Relaxed point defects in SnTi2O6 (P42/mnm)

Each is one defect in a periodic cell, named by the atoms that it adds and removes. Nearby atoms may have rearranged, and its site needn't be the most stable one. Unless it was free, the lattice is the bulk crystal's, which may come from another functional.

O in place of one Ti atom (O61Sn10Ti19, charge -3, atomic moments summing to 0.9 μB), loosely relaxed in r2SCAN:
90
Lattice="0 4.6534 9.1141 9.3069 4.6534 0 -4.6534 9.3069 0" pbc="T T T"
O 1.44 6.116 0.009
O 3.173 7.882 0.009
Sn 0.027 9.322 0.002
O 1.441 10.777 0.001
O 6.085 10.814 0.041
O 3.233 12.555 0.035
O -3.346 8.678 1.275
O 8.285 5.672 1.475
Ti -2.205 6.943 1.545
Ti 7.011 6.9 1.545
Ti 2.319 6.983 1.535
Ti 2.22 2.264 1.567
O 0.914 3.754 1.582
O 5.549 3.753 1.576
O -0.906 5.579 1.575
O 3.707 5.602 1.581
O 0.93 8.377 1.593
O 5.531 8.383 1.555
O -0.948 10.216 1.569
O 3.737 10.276 1.617
Ti 2.404 11.747 1.588
O 5.353 12.548 2.151
O 3.277 3.298 3.011
Ti 4.636 4.632 3.048
O 1.386 6.046 2.984
O 6.017 6.076 3.006
O -1.396 7.881 2.984
O 3.239 7.904 2.992
O 7.889 7.954 3.007
Ti 4.719 9.288 3.031
Ti 0.01 9.36 3.042
O 1.337 10.672 3.013
O -3.192 10.795 2.96
O 3.056 12.55 3.008
Ti -0.005 4.608 3.08
O 6.184 10.486 3.061
O 0.874 3.785 4.57
O -0.84 5.562 4.572
O 3.77 5.551 4.573
Sn 2.309 6.984 4.572
Sn 6.98 6.978 4.59
O 0.85 8.423 4.567
O 5.492 8.384 4.601
O -0.892 10.182 4.563
O 3.778 10.184 4.56
Sn -2.333 11.635 4.575
Sn 2.305 11.611 4.594
Sn 6.968 11.619 4.581
O 0.843 13.085 4.597
O 5.569 13.012 4.663
O 3.718 14.902 4.695
Ti 4.645 13.964 5.859
Ti -0.015 4.672 6.097
O 1.398 6.053 6.143
O 3.239 7.927 6.141
Ti -0.016 9.288 6.074
Ti 4.674 9.333 6.076
Ti -0.022 13.975 6.071
O -1.399 7.925 6.153
O 7.891 7.969 6.163
O -3.251 10.742 6.166
O 1.359 10.702 6.154
O 6.033 10.689 6.167
O -1.415 12.591 6.152
O 3.227 12.552 6.163
O 1.347 15.384 6.183
O 0.928 8.396 7.525
O 5.57 8.394 7.542
O -0.96 10.236 7.533
O 3.693 10.252 7.541
O 8.328 10.315 7.458
O 0.93 13.046 7.527
Ti 2.381 7.027 7.621
Ti -2.353 11.635 7.62
Ti 2.342 11.667 7.605
Ti 6.887 11.75 7.641
O -3.735 13.088 7.589
O 5.561 13.067 7.565
O -0.961 14.889 7.564
O 3.695 14.935 7.57
Ti 2.332 16.237 7.638
O 1.392 6.189 9.086
O -1.48 7.911 9.104
O 3.199 7.88 9.093
Sn 0.006 9.314 9.098
Sn 4.633 9.313 9.107
Sn 9.176 9.473 9.058
O 6.053 10.789 9.1
O -1.327 12.427 9.087
Sn 4.624 14.008 9.109

O in place of one Sn atom (O61Sn9Ti20, charge -2), loosely relaxed in r2SCAN:
90
Lattice="0 4.6534 9.1141 9.3069 4.6534 0 -4.6534 9.3069 0" pbc="T T T"
O 1.62 1.465 0.003
O 3.237 3.25 0
O -1.514 3.283 0.001
Sn 0.013 4.647 0.022
Sn 4.646 4.684 0.002
O 1.471 6.099 -0.001
O 6.037 6.161 0.003
Sn -0.024 9.293 0.002
O 8.381 5.62 1.264
Ti 2.332 11.673 1.449
Ti 2.277 2.309 1.46
Ti -2.299 6.963 1.511
Ti 2.314 6.996 1.52
Ti 6.889 7.064 1.5
O 0.948 3.711 1.579
O 5.588 3.732 1.566
O -0.909 5.577 1.598
O 3.726 5.603 1.599
O 0.936 8.356 1.576
O 5.555 8.391 1.556
O -0.922 10.22 1.608
O 3.711 10.224 1.592
O -3.647 8.304 1.698
Ti 4.728 13.893 2.83
O 6.097 6.038 2.945
O 3.286 3.258 3.001
Ti 4.618 4.617 3.045
O 1.406 6.041 2.988
O -1.351 7.869 2.99
O 3.254 7.918 2.992
O 7.938 7.875 2.952
O -3.275 10.717 2.975
O 1.391 10.676 3.002
O 6.074 10.651 2.98
O 3.244 12.587 2.952
Ti -0.008 4.668 3.138
Ti 0.003 9.337 3.052
Ti 4.62 9.356 3.067
O 5.532 8.423 4.544
Sn 2.335 11.643 4.535
O 0.892 13.091 4.542
O 5.525 13.059 4.505
O 3.784 14.85 4.534
O 0.878 3.777 4.596
O -0.876 5.513 4.561
O 3.782 5.528 4.552
Sn -2.316 6.966 4.559
Sn 2.326 6.974 4.578
Sn 6.988 6.977 4.554
O 0.887 8.426 4.58
O -0.889 10.152 4.567
O 3.804 10.209 4.56
Sn -2.332 11.63 4.555
Ti 4.634 13.999 5.939
O 3.292 7.922 6.119
O 7.889 7.938 6.14
Ti 4.669 9.236 6.087
Ti 0.029 9.297 6.082
O -3.228 10.637 6.119
O 1.403 10.701 6.126
O -1.346 12.523 6.121
O 3.257 12.566 6.12
Ti 0.039 13.974 6.066
O 1.385 15.341 6.106
O 1.376 6.066 6.151
O -1.372 7.866 6.166
O 6.108 10.682 6.164
Ti 0.058 4.594 6.265
O -3.661 12.948 7.394
O 5.592 8.388 7.545
O -0.907 10.226 7.538
O 3.731 10.256 7.512
O 0.939 13.016 7.536
O 5.554 13.038 7.535
O -0.925 14.873 7.508
O 3.713 14.881 7.488
O 0.942 8.37 7.551
Ti -2.312 11.634 7.595
Ti 2.346 11.643 7.594
Ti 6.883 11.731 7.615
Ti 2.372 16.295 7.647
Ti 2.308 6.931 7.668
O 8.374 10.267 7.836
O 8.865 9.719 9.11
O -1.433 12.484 9.107
O 3.207 12.519 9.111
Sn 4.624 14.01 9.09
O 1.393 15.374 9.108
O 6.124 15.393 9.109
O 3.177 16.981 9.11

O in place of one Sn atom (O61Sn9Ti20, charge -4), loosely relaxed in r2SCAN:
90
Lattice="0 4.6534 9.1141 9.3069 4.6534 0 -4.6534 9.3069 0" pbc="T T T"
O 1.508 1.435 0.024
O -1.48 3.208 0.024
Sn -0.001 4.628 0.028
Sn 4.639 4.635 0.004
O 1.469 6.076 0.005
O 3.205 7.846 0.005
Sn 0.002 9.302 0.013
O 1.437 10.726 0.005
O 3.213 12.387 0.023
O 5.995 6.165 0.053
Ti 2.266 2.282 1.457
Ti 2.338 6.949 1.52
Ti 7.021 6.92 1.51
Ti -2.364 7.049 1.504
Ti 2.418 11.655 1.47
O 0.933 3.689 1.595
O 5.603 3.719 1.577
O -0.903 5.573 1.603
O 3.71 5.567 1.584
O 0.946 8.357 1.579
O 5.583 8.389 1.598
O -0.916 10.226 1.6
O 3.744 10.219 1.583
O 8.31 5.643 1.719
O -3.663 8.297 1.706
Ti 4.654 13.968 2.867
O 3.274 3.27 2.994
Ti 4.667 4.594 3.049
O 1.414 6.047 2.983
O 6.001 6.056 2.998
O -1.345 7.893 2.987
O 3.27 7.907 2.977
O 7.88 7.952 3.021
Ti 4.723 9.294 3.046
O -3.24 10.691 2.997
O 1.414 10.661 2.997
O 6.089 10.653 3.005
O 3.255 12.542 2.984
Ti -0.06 4.672 3.115
Ti 0.04 9.321 3.056
O -0.849 10.221 4.541
O 0.849 3.773 4.592
O 3.805 5.524 4.558
O -0.856 5.56 4.58
Sn 6.984 6.924 4.562
Sn -2.31 6.998 4.552
Sn 2.35 6.99 4.553
O 0.88 8.425 4.585
O 5.535 8.4 4.571
O 3.808 10.181 4.57
Sn 2.344 11.613 4.552
Sn -2.338 11.665 4.556
O 5.508 13.039 4.553
O 0.899 13.071 4.552
O 3.789 14.812 4.573
Ti 4.702 13.917 5.998
O 1.523 5.996 6.089
O 3.287 7.915 6.131
O 7.896 7.874 6.118
O -1.48 8.067 6.085
Ti 4.624 9.226 6.085
Ti -0.075 9.33 6.081
O -3.213 10.646 6.121
O 1.407 10.71 6.14
O 6.119 10.686 6.14
O -1.341 12.533 6.124
O 3.257 12.551 6.142
Ti 0 13.994 6.072
O 1.391 15.322 6.145
Ti -0.029 4.606 6.246
O -0.497 6.204 7.293
O -3.652 12.978 7.392
O 0.943 8.376 7.536
O 5.603 8.376 7.549
O 3.734 10.236 7.525
O 5.578 12.992 7.533
O -0.921 14.868 7.54
O 3.739 14.876 7.537
O -0.893 10.245 7.563
Ti 6.979 11.54 7.613
Ti 2.315 11.631 7.593
Ti -2.37 11.674 7.603
O 0.939 13.009 7.554
Ti 2.201 6.877 7.655
Ti 2.421 16.284 7.674
O 8.03 9.818 7.93
O 3.211 7.852 9.11
O -1.439 12.508 9.113
Sn 4.674 13.934 9.105
O 6.125 15.391 9.105

O in place of one Sn atom (O61Sn9Ti20, charge -6), loosely relaxed in r2SCAN:
90
Lattice="0 4.6534 9.1141 9.3069 4.6534 0 -4.6534 9.3069 0" pbc="T T T"
O -1.479 3.231 0.041
O 3.276 3.219 0.022
Sn 4.666 4.658 0.014
O 1.464 6.089 0.023
O -1.421 7.844 0.01
O 3.185 7.868 0.022
Sn -0.006 9.313 0.021
O 6.116 10.744 0.014
O 1.39 10.756 0.015
O 3.104 12.454 0.045
O 1.568 1.544 0.09
Sn 0.033 4.609 0.062
O 6.032 6.149 0.064
Ti 2.276 2.327 1.531
Ti 7.041 6.931 1.543
Ti -2.335 7.02 1.522
Ti 2.305 6.973 1.539
Ti 2.369 11.685 1.48
O 0.96 3.718 1.621
O 5.597 3.764 1.612
O -0.907 5.59 1.586
O 3.708 5.58 1.593
O 0.947 8.364 1.582
O 5.531 8.411 1.568
O -0.921 10.215 1.61
O 3.694 10.244 1.6
O 8.3 5.662 1.737
O -3.649 8.298 1.71
Ti 4.692 13.946 2.856
O 3.324 3.26 3.037
O 1.405 6.085 3.004
O 5.973 6.127 3.023
O -1.364 7.895 3.005
O 3.274 7.872 3.003
O 7.846 7.981 3.02
Ti 4.712 9.265 3.043
O -3.212 10.69 3.018
O 1.368 10.69 2.999
O 6.058 10.651 2.993
O 3.247 12.558 2.981
Ti 4.637 4.648 3.061
Ti -0.004 9.34 3.06
Ti -0.058 4.706 3.203
O 0.902 3.772 4.444
O 3.699 10.123 4.51
O -0.828 10.196 4.527
Sn 2.324 11.624 4.543
O 5.459 13.027 4.488
O 0.973 13.159 4.524
O 3.748 5.498 4.6
O -0.899 5.591 4.554
Sn 2.329 6.977 4.61
Sn 6.993 6.977 4.598
O 0.889 8.42 4.588
O 5.536 8.45 4.59
Sn 6.958 11.631 4.584
Sn -2.331 11.673 4.621
O 3.788 14.868 4.582
O -3.08 10.396 6.033
Ti 4.712 13.957 5.969
O -1.5 8.098 6.077
Ti -0.041 9.271 6.07
Ti 4.616 9.349 6.072
O 1.398 10.712 6.145
O 5.752 10.86 6.053
O -1.07 12.401 6.063
O 3.238 12.538 6.138
Ti 0.034 13.934 6.075
O 1.37 15.361 6.148
O 1.413 6.076 6.19
O 3.267 7.923 6.157
O 7.889 7.903 6.177
Ti 0.019 4.662 6.565
O -3.316 12.587 6.863
O 7.904 10.51 7.085
O 5.595 8.443 7.525
O -0.95 14.833 7.531
O 3.707 14.94 7.529
O 0.933 8.341 7.565
O -0.83 10.174 7.583
O 3.682 10.239 7.578
Ti -2.236 11.531 7.63
Ti 2.332 11.644 7.599
O 0.969 13.042 7.585
O 5.464 13.083 7.556
Ti 2.386 16.352 7.649
Ti 2.279 6.918 7.696
Ti 6.868 11.707 7.655
O 0.132 4.64 8.221
Sn 4.595 14.016 9.112

O in place of one Sn atom (O61Sn9Ti20, charge -1, atomic moments summing to 0.9 μB), loosely relaxed in r2SCAN:
90
Lattice="0 4.6534 9.1141 9.3069 4.6534 0 -4.6534 9.3069 0" pbc="T T T"
O 1.599 1.459 -0.001
O 3.239 3.233 0.001
O -1.516 3.286 0.001
Sn 0.026 4.646 0.009
Sn 4.629 4.687 0.006
O 6.023 6.177 0.004
Sn -0.015 9.296 0
O 8.374 5.593 1.181
Ti 2.286 2.304 1.458
Ti -2.321 6.983 1.512
Ti 2.318 7.006 1.522
Ti 6.835 7.119 1.5
Ti 2.308 11.682 1.451
O 0.948 3.703 1.572
O 5.584 3.738 1.561
O -0.904 5.565 1.593
O 3.719 5.605 1.6
O 0.937 8.355 1.573
O 5.534 8.416 1.555
O -0.925 10.206 1.607
O 3.71 10.25 1.609
O -3.646 8.294 1.689
O 6.097 6.045 2.93
O 7.935 7.865 2.937
O 3.245 12.606 2.947
O 3.29 3.248 2.993
Ti 4.606 4.626 3.045
O 1.404 6.039 2.988
O -1.346 7.859 3.001
O 3.255 7.921 2.993
Ti 0.013 9.321 3.047
O 6.081 10.643 2.997
O -3.282 10.694 2.96
O 1.39 10.686 3.001
Ti 4.792 13.816 2.95
Ti -0.022 4.692 3.072
Ti 4.609 9.373 3.085
O -0.855 5.483 4.549
Sn 6.989 6.979 4.547
Sn -2.304 11.6 4.542
Sn 2.326 11.653 4.535
O 5.541 13.038 4.524
O 0.894 13.105 4.538
O 3.792 14.85 4.535
O 0.901 3.744 4.58
O 3.778 5.527 4.551
Sn -2.282 6.933 4.577
Sn 2.325 6.971 4.574
O 0.889 8.419 4.582
O 5.53 8.432 4.553
O -0.885 10.129 4.563
O 3.805 10.224 4.571
Ti 4.603 14.04 5.979
Ti 0.142 4.509 6.142
O 3.288 7.918 6.12
O 7.892 7.95 6.143
Ti 4.655 9.241 6.088
Ti 0.047 9.296 6.085
O -3.223 10.629 6.107
O 1.403 10.706 6.123
O -1.337 12.516 6.111
O 3.257 12.575 6.117
Ti 0.044 13.964 6.068
O 1.389 15.353 6.104
O 1.368 6.052 6.158
O -1.365 7.852 6.185
O 6.115 10.675 6.186
O -3.646 12.931 7.397
O 0.95 8.364 7.546
O -0.905 10.216 7.533
O 3.728 10.26 7.517
O 0.941 13.022 7.533
O 5.531 13.063 7.546
O -0.925 14.87 7.51
O 3.712 14.904 7.483
O 5.584 8.394 7.553
Ti -2.297 11.631 7.597
Ti 2.347 11.644 7.592
Ti 6.838 11.783 7.615
Ti 2.343 16.324 7.643
Ti 2.32 6.925 7.665
O 8.37 10.243 7.935
O 8.854 9.749 9.113
O 1.476 10.76 9.111
O -1.426 12.475 9.112
O 3.204 12.531 9.112
Sn 4.591 14.045 9.101
O 1.405 15.374 9.105
O 6.124 15.391 9.113
O 3.164 17.017 9.108

O in place of one Sn atom (O61Sn9Ti20, charge -3, atomic moments summing to 0.9 μB), loosely relaxed in r2SCAN:
90
Lattice="0 4.6534 9.1141 9.3069 4.6534 0 -4.6534 9.3069 0" pbc="T T T"
O -1.488 3.224 0.017
O 3.223 3.196 0.001
Sn 0.015 4.626 0.026
Sn 4.648 4.637 0.002
O 1.476 6.082 0.004
O 6.004 6.18 0.034
O -1.421 7.836 0.003
O 3.21 7.856 0.008
Sn 0.011 9.297 0.017
Sn 4.631 9.343 0.012
O 1.437 10.725 0.008
O 3.212 12.388 0.024
Ti 2.242 2.274 1.452
Ti 7.029 6.912 1.531
Ti -2.362 7.047 1.52
Ti 2.325 6.955 1.532
Ti 2.392 11.674 1.472
O 0.933 3.689 1.593
O 5.606 3.734 1.579
O -0.896 5.57 1.599
O 3.71 5.568 1.584
O 0.948 8.351 1.583
O 5.571 8.407 1.588
O -0.929 10.212 1.597
O 3.728 10.236 1.613
O 8.313 5.632 1.669
O -3.662 8.3 1.679
Ti 4.657 13.946 2.839
O 3.28 3.253 2.989
Ti 4.635 4.601 3.048
O 1.417 6.043 2.99
O 6.003 6.067 2.992
O -1.351 7.888 2.999
O 3.277 7.902 2.986
O 7.886 7.944 3.013
Ti 0.025 9.331 3.047
Ti 4.722 9.289 3.043
O -3.245 10.686 2.987
O 1.398 10.672 3.004
O 6.088 10.66 3.01
O 3.252 12.55 2.984
Ti -0.077 4.699 3.101
O 3.768 14.828 4.542
O 0.878 3.764 4.58
O -0.855 5.548 4.584
O 3.8 5.515 4.562
Sn 6.967 6.947 4.568
Sn -2.317 6.987 4.573
Sn 2.357 6.988 4.566
O 0.883 8.415 4.584
O 5.543 8.424 4.58
O -0.855 10.186 4.552
O 3.811 10.186 4.581
Sn -2.32 11.635 4.55
Sn 2.345 11.609 4.557
O 0.902 13.073 4.552
O 5.509 13.052 4.556
Ti 4.648 13.991 5.945
O 1.514 6.003 6.108
O 3.298 7.921 6.136
O 7.924 7.857 6.112
O -1.459 8.02 6.123
Ti -0.007 9.303 6.081
Ti 4.627 9.26 6.085
O -3.221 10.647 6.118
O 1.408 10.7 6.146
O -1.331 12.517 6.122
O 3.262 12.561 6.14
Ti 0.027 13.968 6.069
O 1.385 15.326 6.14
Ti 0.089 4.527 6.189
O 6.104 10.709 6.186
O -0.589 6.097 7.356
O -3.621 12.96 7.409
O 0.928 8.342 7.536
O 3.734 10.242 7.538
O -0.912 14.857 7.544
O 3.729 14.879 7.526
O 5.615 8.38 7.551
O -0.89 10.227 7.558
Ti -2.317 11.636 7.615
Ti 2.342 11.647 7.601
Ti 6.835 11.736 7.644
O 0.948 13.007 7.553
O 5.555 13.051 7.553
Ti 2.279 6.876 7.66
Ti 2.398 16.295 7.672
O 8.013 9.722 7.822
O 1.501 6.099 9.112
O 6.13 15.392 9.111

O in place of one Sn atom (O61Sn9Ti20, charge -5, atomic moments summing to 0.9 μB), loosely relaxed in r2SCAN:
90
Lattice="0 4.6534 9.1141 9.3069 4.6534 0 -4.6534 9.3069 0" pbc="T T T"
O -1.488 3.241 0.04
O 3.257 3.217 0.018
Sn 4.663 4.656 0.014
O 1.466 6.086 0.024
O 6.056 6.135 0.043
O -1.404 7.825 0.025
O 3.19 7.871 0.017
Sn -0.005 9.303 0.018
O 1.398 10.743 0.012
O 6.14 10.726 0.023
O 3.104 12.447 0.044
O 1.54 1.526 0.056
Sn 0.026 4.619 0.057
Ti 2.268 2.302 1.501
Ti 7.039 6.924 1.537
Ti -2.345 7.025 1.524
Ti 2.307 6.971 1.532
Ti 2.37 11.677 1.482
O 0.951 3.706 1.62
O 5.589 3.748 1.61
O -0.895 5.578 1.611
O 3.714 5.586 1.589
O 0.947 8.364 1.588
O 5.542 8.397 1.577
O -0.927 10.213 1.607
O 3.708 10.245 1.596
O 8.309 5.657 1.721
O -3.652 8.3 1.706
Ti 4.673 13.944 2.861
O 3.298 3.273 3.015
O 1.411 6.067 3.007
O 5.983 6.105 3.012
O -1.356 7.885 3.011
O 3.269 7.889 2.997
O 7.863 7.966 3.027
Ti 4.708 9.271 3.039
O 6.073 10.649 3.004
O -3.23 10.694 3.007
O 1.375 10.684 3.003
O 3.245 12.556 2.987
Ti 4.633 4.643 3.06
Ti 0.004 9.337 3.066
Ti -0.052 4.685 3.165
O 0.882 3.78 4.542
O 3.73 10.146 4.53
O -0.839 10.203 4.533
O 5.478 13.044 4.514
O 0.941 13.13 4.536
O 3.76 5.511 4.592
O -0.883 5.564 4.575
Sn 2.34 6.991 4.599
Sn 6.975 6.957 4.592
O 0.887 8.425 4.589
O 5.526 8.434 4.583
Sn 2.327 11.623 4.553
Sn 6.965 11.637 4.58
Sn -2.326 11.667 4.577
O 3.777 14.851 4.576
Ti 4.709 13.969 5.975
O -1.497 8.092 6.08
Ti -0.038 9.283 6.076
Ti 4.632 9.332 6.073
O -3.133 10.511 6.06
O 1.398 10.713 6.148
O 5.851 10.811 6.084
O -1.174 12.443 6.077
O 3.243 12.549 6.145
Ti 0.02 13.942 6.078
O 1.415 6.071 6.164
O 3.273 7.928 6.157
O 7.881 7.912 6.153
O 1.368 15.346 6.154
Ti 0.001 4.654 6.339
O -3.409 12.727 7.103
O 8.078 10.533 7.155
O 5.597 8.426 7.533
O 5.502 13.073 7.544
O -0.954 14.841 7.539
O 3.72 14.938 7.532
O 0.924 8.345 7.56
O -0.846 10.192 7.579
O 3.698 10.243 7.57
Ti -2.257 11.568 7.629
Ti 2.339 11.646 7.596
Ti 6.905 11.687 7.649
O 0.953 13.028 7.573
Ti 2.279 6.922 7.679
Ti 2.383 16.338 7.661
O 0.03 4.631 8.146
Sn 4.619 14.004 9.112

Ti in place of one O atom (O59Sn10Ti21, charge +2), loosely relaxed in r2SCAN:
90
Lattice="0 4.6534 9.1141 9.3069 4.6534 0 -4.6534 9.3069 0" pbc="T T T"
Sn 0.032 0.048 0.022
O 1.556 1.439 0.013
O -1.47 3.239 0.016
Sn 0.038 4.615 0.01
O 1.506 6.039 0.019
O -1.463 7.864 0.007
Sn 4.631 9.361 0
O 6.104 10.77 0.009
O 3.203 12.55 0.025
Ti 2.683 2.404 1.382
O 5.584 3.717 1.536
O -0.9 5.595 1.535
Ti -2.308 6.978 1.459
Ti 2.421 6.984 1.487
Ti 6.853 7.064 1.48
Ti 2.233 11.604 1.484
O 0.926 3.498 1.625
O 3.763 5.61 1.564
O 0.942 8.336 1.564
O -3.687 8.427 1.605
O 5.537 8.399 1.563
O -0.901 10.215 1.6
O 3.719 10.282 1.589
O 8.503 5.747 1.66
O 3.345 3.288 2.91
Ti 0.115 2.415 2.991
O 1.439 6.038 2.99
O 6.077 6.023 2.955
O -1.372 7.892 2.987
O 3.269 7.935 2.959
O 7.737 8.029 3.034
O 1.406 10.662 2.968
O 6.06 10.714 2.982
O 3.143 12.586 2.996
Ti 4.693 4.64 3.066
Ti 0.105 9.154 3.085
Ti 4.617 9.397 3.061
Ti 4.584 13.721 3.066
Ti -0.09 4.956 3.154
O 3.895 15.058 4.428
O 0.708 3.723 4.501
O 3.839 5.547 4.548
Sn -2.276 11.416 4.475
Sn 6.827 6.94 4.611
Sn 2.411 6.985 4.555
O 0.919 8.363 4.587
O 5.471 8.44 4.561
O -0.741 10.124 4.571
O 3.778 10.227 4.559
Sn 2.268 11.597 4.578
Sn 6.942 11.678 4.575
O 0.859 13.058 4.561
O 5.522 13.117 4.587
O -0.873 5.667 4.675
O -1.449 12.524 6.032
Ti 0.013 4.563 6.076
O 1.448 5.983 6.095
O 7.864 7.925 6.125
Ti 0.004 9.304 6.125
Ti 4.645 9.307 6.078
O 3.22 12.61 6.105
Ti -0.031 13.919 6.088
O 3.275 7.917 6.157
O -1.425 7.963 6.164
O -3.252 10.652 6.222
O 1.426 10.658 6.172
O 6.055 10.716 6.155
Ti 4.641 13.942 6.163
O 1.384 15.311 6.193
Ti 2.269 6.887 7.536
O 5.607 8.403 7.521
O 3.746 10.282 7.529
Ti -2.315 11.631 7.537
O 0.898 12.963 7.524
O 5.531 13.024 7.542
O -0.934 14.833 7.53
O 3.707 14.931 7.536
O 0.932 8.304 7.562
O -0.881 10.25 7.554
O 8.407 10.266 7.563
Ti 2.325 11.612 7.603
Ti 7.041 11.615 7.581
O -3.728 13.027 7.561
Ti 2.346 16.347 7.622
O 3.286 7.887 9.015
Sn 4.699 9.366 9.09
O 6.137 10.771 9.113
O 3.185 12.545 9.108
Sn 0.018 13.915 9.106
O 1.438 15.402 9.103

Ti in place of one O atom (O59Sn10Ti21, charge +4), loosely relaxed in r2SCAN:
90
Lattice="0 4.6534 9.1141 9.3069 4.6534 0 -4.6534 9.3069 0" pbc="T T T"
O 1.539 1.445 0.037
O -1.456 3.205 0.044
Sn 0.045 4.605 0.012
O 1.513 6.045 0.033
O 6.152 6.094 0.003
O -1.482 7.861 0.006
Sn -4.59 9.321 0.01
Sn 4.613 9.402 0.003
O 6.11 10.766 0.007
O 3.206 12.548 0.034
Ti 2.665 2.395 1.393
Ti -2.315 6.972 1.443
Ti 6.728 7.093 1.445
O 5.592 3.719 1.55
O -0.886 5.596 1.538
Ti 2.452 7.029 1.464
Ti 2.178 11.558 1.463
O 3.787 5.642 1.568
O 0.943 8.347 1.56
O -3.714 8.391 1.623
O 5.519 8.419 1.562
O -0.921 10.21 1.608
O 3.703 10.29 1.596
O 0.882 3.528 1.692
O 8.67 5.725 1.738
Ti 0.013 2.386 2.919
O 3.33 3.304 2.913
O 6.12 6.05 2.943
O 1.47 6.096 3.001
O -1.348 7.834 2.994
O 3.272 7.964 2.961
O 7.807 8.065 3.018
O 1.384 10.661 2.972
O 6.04 10.727 2.987
O 3.136 12.512 3.018
Ti 4.675 4.642 3.068
Ti -0.039 5.127 3.144
Ti 0.088 9.15 3.081
Ti 4.584 9.436 3.101
Ti 4.538 13.555 3.094
O 3.956 15.057 4.327
O 0.686 3.756 4.405
Sn -2.311 11.444 4.449
O 3.859 5.572 4.539
Sn 2.452 7.024 4.577
Sn 6.833 6.959 4.61
O 0.925 8.379 4.59
O 5.477 8.459 4.56
O -0.787 10.108 4.558
O 3.755 10.229 4.586
Sn 2.211 11.57 4.611
Sn 6.94 11.657 4.582
O 0.86 13.069 4.551
O 5.515 13.097 4.59
O -0.85 5.667 4.675
O -1.458 12.52 6.013
Ti 0.053 4.536 6.08
O 1.458 5.98 6.082
O 7.893 7.915 6.102
Ti -0.001 9.293 6.098
Ti 4.662 9.314 6.105
O 3.214 12.607 6.098
Ti -0.022 13.932 6.092
O -1.429 7.95 6.162
O 3.284 7.926 6.195
O 1.394 10.645 6.201
O -3.257 10.655 6.193
O 6.064 10.714 6.17
Ti 4.658 13.912 6.2
O 1.397 15.311 6.183
Ti 2.261 6.886 7.54
O 5.62 8.405 7.53
O 3.75 10.29 7.54
Ti -2.277 11.593 7.505
O -3.719 13.018 7.536
O 0.888 12.961 7.519
O -0.945 14.831 7.529
O 3.712 14.941 7.52
O 0.916 8.292 7.56
O -0.894 10.231 7.562
O 8.429 10.244 7.554
Ti 2.321 11.611 7.609
Ti 7.09 11.611 7.58
O 5.541 13.027 7.563
Ti 2.359 16.363 7.618
O 3.271 7.886 9.036
Sn 4.687 9.351 9.098
O 3.19 12.568 9.093
Sn -0.004 13.909 9.104
O 1.429 15.395 9.078

Ti in place of one O atom (O59Sn10Ti21, charge +6), loosely relaxed in r2SCAN:
90
Lattice="0 4.6534 9.1141 9.3069 4.6534 0 -4.6534 9.3069 0" pbc="T T T"
O 1.532 1.454 0.024
O -1.468 3.187 0.043
O 1.508 6.049 0.022
O -1.474 7.846 0.022
Sn -4.592 9.324 0.032
O 6.118 10.745 0.051
O 3.179 12.58 0.066
Ti 2.644 2.401 1.299
Ti 2.431 7.063 1.446
Ti 6.704 7.067 1.409
Ti -2.28 6.987 1.502
O 5.509 8.393 1.547
Ti 2.155 11.534 1.473
O 5.495 3.669 1.563
O -0.848 5.586 1.551
O 3.763 5.601 1.581
O -3.689 8.397 1.631
O 0.939 8.353 1.574
O -0.943 10.216 1.579
O 3.691 10.294 1.584
O 0.85 3.494 1.696
O 8.673 5.704 1.746
O 3.272 7.968 2.945
Ti -0.073 2.388 2.973
O 3.18 3.189 2.964
Ti 4.665 4.679 3.045
O 6.113 6.011 2.966
O 1.515 6.085 2.998
O -1.347 7.828 2.994
O 7.783 8.033 2.984
O 1.364 10.658 2.985
O 6.043 10.708 2.972
O 3.084 12.519 3.01
Ti 0.061 5.08 3.08
Ti 0.046 9.212 3.077
Ti 4.565 9.443 3.092
Ti 4.522 13.504 3.08
O 0.794 3.522 4.34
O 4.019 15.04 4.313
O 3.84 5.558 4.541
O 5.456 8.468 4.545
O -0.883 10.139 4.537
O -0.812 5.558 4.608
Sn 2.452 7.049 4.562
Sn 6.786 6.981 4.617
O 0.898 8.403 4.575
O 3.745 10.241 4.579
Sn 2.201 11.586 4.619
Sn 6.968 11.599 4.566
O 0.77 13.02 4.558
O 5.538 13.073 4.559
Sn -2.061 11.753 4.719
O 1.459 5.949 6.047
O -1.404 7.904 6.125
O 7.892 7.915 6.068
Ti 0.018 9.26 6.098
Ti 4.652 9.338 6.103
O -3.191 10.727 6.089
O 3.234 12.648 6.079
Ti 4.676 13.942 6.146
Ti 0.057 13.998 6.119
Ti -0.01 4.585 6.172
O 3.266 7.935 6.184
O 1.365 10.663 6.202
O 6.077 10.703 6.165
O 1.441 15.309 6.19
O -1.372 12.652 6.305
Ti 2.287 6.855 7.486
O 0.896 8.287 7.529
O 5.617 8.391 7.512
O 8.435 10.236 7.542
O 3.754 10.301 7.521
O 0.956 13.009 7.541
O 5.587 13.073 7.531
O 3.775 14.982 7.498
O -0.938 10.191 7.561
Ti -2.324 11.525 7.634
Ti 2.31 11.617 7.605
Ti 7.045 11.676 7.554
O -3.758 12.986 7.557
O -0.902 14.909 7.56
Ti 2.389 16.396 7.649
O 3.234 7.926 8.992
Sn 0.044 9.244 9.109
Sn 4.682 9.349 9.082
O 6.144 10.732 9.086
O 3.214 12.551 9.086
Sn -0.001 13.901 9.105
Sn 4.601 14.051 9.108
O 1.454 15.389 9.064
